Relaxed structures: P63/mmc MoS2(0001) on P42/mnm SnO2(101)

6 cells of MoS2(0001) on 2 of SnO2(101), with [1-100] along [10-1]; the film is strained by +4.2% and −0.2% in the plane and −0.5% along its normal. The learned potential PET-MAD placed the film on the substrate, for up to three pairs of terminations. DFT then relaxed up to 6 Å on each side of the interface, with the rest of the substrate held and the rest of the film rigid, and the same atoms of each slab alone.

The strained slab of P63/mmc MoS2(0001) alone (24 Mo and 48 S atoms), relaxed in r2SCAN+rVV10:
72
Lattice="0 5.7317 0 -9.5039 0 0 0 0 34.56" pbc="T T F"
S -6.763 2.718 6.522
S -3.595 2.718 6.522
S -0.427 2.718 6.522
S -8.347 5.583 6.522
S -5.179 5.584 6.522
S -2.011 5.583 6.522
Mo -8.347 1.751 8.056
Mo -5.179 1.751 8.056
Mo -2.011 1.751 8.056
Mo -6.763 4.617 8.056
Mo -3.595 4.617 8.056
Mo -0.427 4.617 8.056
S -6.763 2.717 9.589
S -3.594 2.717 9.589
S -0.427 2.717 9.589
S -8.347 5.583 9.589
S -5.179 5.583 9.589
S -2.011 5.583 9.589
S -6.76 0.858 12.642
S -3.592 0.858 12.642
S -0.424 0.858 12.642
S -8.344 3.724 12.642
S -5.176 3.724 12.642
S -2.008 3.724 12.642
Mo -8.344 1.826 14.181
Mo -5.176 1.826 14.181
Mo -2.008 1.826 14.181
Mo -6.76 4.692 14.181
Mo -3.592 4.692 14.181
Mo -0.424 4.692 14.181
S -6.76 0.858 15.721
S -3.592 0.858 15.721
S -0.424 0.858 15.721
S -8.344 3.724 15.721
S -5.176 3.724 15.721
S -2.008 3.724 15.721
S -8.344 1.826 18.808
S -5.176 1.826 18.808
S -2.008 1.826 18.808
S -6.76 4.692 18.808
S -3.592 4.692 18.808
S -0.424 4.692 18.808
Mo -6.759 0.86 20.347
Mo -3.592 0.86 20.347
Mo -0.424 0.86 20.347
Mo -8.344 3.725 20.347
Mo -5.175 3.725 20.347
Mo -2.008 3.725 20.347
S -8.343 1.826 21.888
S -5.175 1.826 21.888
S -2.007 1.826 21.888
S -6.759 4.692 21.888
S -3.591 4.692 21.888
S -0.423 4.692 21.888
S -6.761 0.858 24.939
S -3.593 0.858 24.939
S -0.425 0.858 24.939
S -8.345 3.724 24.939
S -5.177 3.724 24.939
S -2.009 3.724 24.939
Mo -8.345 1.823 26.479
Mo -5.177 1.823 26.479
Mo -2.009 1.823 26.479
Mo -6.761 4.689 26.479
Mo -3.593 4.689 26.479
Mo -0.425 4.689 26.479
S -6.76 0.858 28.017
S -3.592 0.858 28.017
S -0.424 0.858 28.017
S -8.344 3.724 28.017
S -5.176 3.724 28.017
S -2.008 3.724 28.017
